Relaxed surfaces of La3Sn4 (Cmcm)

Miller indices refer to the conventional cell with roughly a = 4.6 Å, b = 12.0 Å, c = 16.0 Å. A slab's termination, or an adsorbate's site, needn't be the most stable one. Unless it was free, the lattice is the bulk crystal's, which may come from another functional.

A (010) slab with O added as an adsorbate (24 La, 1 O and 32 Sn atoms), relaxed in r2SCAN with the first 40 atoms held:
57
Lattice="9.1561 0 0 0 15.9949 0 0 0 27.6225" pbc="T T F"
La 0 11.996 7.115
Sn 0 8.432 7.152
La 4.578 11.996 7.184
Sn 0 15.56 7.152
Sn 2.399 9.76 7.934
Sn 6.757 9.76 7.934
Sn 2.399 14.232 7.934
Sn 6.757 14.232 7.934
La 2.194 1.529 8.769
La 6.962 1.529 8.769
La 2.194 6.468 8.769
La 6.962 6.468 8.769
Sn 4.578 3.999 9.071
Sn 0 3.999 9.158
Sn 2.265 11.996 9.872
Sn 6.891 11.996 9.872
La 0 9.574 10.515
La 0 14.418 10.515
La 4.578 9.569 10.558
La 4.578 14.423 10.558
Sn 4.578 1.743 11.062
Sn 4.578 6.255 11.062
Sn 0 1.745 11.192
Sn 0 6.252 11.192
La 2.304 3.999 11.963
La 6.852 3.999 11.963
Sn 2.282 0 12.561
Sn 6.874 0 12.561
Sn 2.282 7.997 12.561
Sn 6.874 7.997 12.561
La 2.304 11.996 13.159
La 6.852 11.996 13.159
Sn 0 9.743 13.931
Sn 0 14.249 13.931
Sn 4.578 9.74 14.06
Sn 4.578 14.252 14.06
La 0 1.577 14.607
La 4.578 1.572 14.565
La 0 6.421 14.607
La 4.578 6.426 14.565
Sn 2.259 3.999 15.335
Sn 6.95 3.999 15.261
Sn 0.051 11.996 15.945
Sn 4.554 11.996 16.041
La 2.198 9.494 16.375
La 6.979 9.604 16.392
La 6.979 14.388 16.392
La 2.198 14.498 16.375
Sn 6.709 1.583 16.922
Sn 6.708 6.415 16.922
Sn 2.415 1.802 17.24
Sn 2.416 6.195 17.24
Sn 9.118 0.487 17.991
Sn 9.118 7.509 17.991
La 4.91 3.999 18.309
La 8.69 3.999 18.425
O 6.775 3.999 19.351

A (010) slab (24 La and 32 Sn atoms), relaxed in r2SCAN with the first 40 atoms held:
56
Lattice="9.1561 0 0 0 15.9949 0 0 0 27.6225" pbc="T T F"
La 0 11.996 7.115
Sn 0 8.432 7.152
La 4.578 11.996 7.184
Sn 0 15.56 7.152
Sn 2.399 9.76 7.934
Sn 6.757 9.76 7.934
Sn 2.399 14.232 7.934
Sn 6.757 14.232 7.934
La 2.194 1.529 8.769
La 6.962 1.529 8.769
La 2.194 6.468 8.769
La 6.962 6.468 8.769
Sn 4.578 3.999 9.071
Sn 0 3.999 9.158
Sn 2.265 11.996 9.872
Sn 6.891 11.996 9.872
La 0 9.574 10.515
La 0 14.418 10.515
La 4.578 9.569 10.558
La 4.578 14.423 10.558
Sn 4.578 1.743 11.062
Sn 4.578 6.255 11.062
Sn 0 1.745 11.192
Sn 0 6.252 11.192
La 2.304 3.999 11.963
La 6.852 3.999 11.963
Sn 2.282 0 12.561
Sn 6.874 0 12.561
Sn 2.282 7.997 12.561
Sn 6.874 7.997 12.561
La 2.304 11.996 13.159
La 6.852 11.996 13.159
Sn 0 9.743 13.931
Sn 0 14.249 13.931
Sn 4.578 9.74 14.06
Sn 4.578 14.252 14.06
La 0 1.577 14.607
La 4.578 1.572 14.565
La 0 6.421 14.607
La 4.578 6.426 14.565
Sn 2.263 3.999 15.25
Sn 6.894 3.999 15.251
Sn 0 11.996 15.962
Sn 4.579 11.996 16.047
La 2.193 9.525 16.356
La 6.964 9.524 16.356
La 2.193 14.468 16.356
La 6.964 14.469 16.356
Sn 2.401 1.764 17.189
Sn 6.756 1.763 17.191
Sn 2.401 6.234 17.189
Sn 6.756 6.234 17.191
La 4.579 3.999 17.94
Sn 0.001 0.439 17.968
La 0 3.999 18.011
Sn 0.001 7.559 17.969
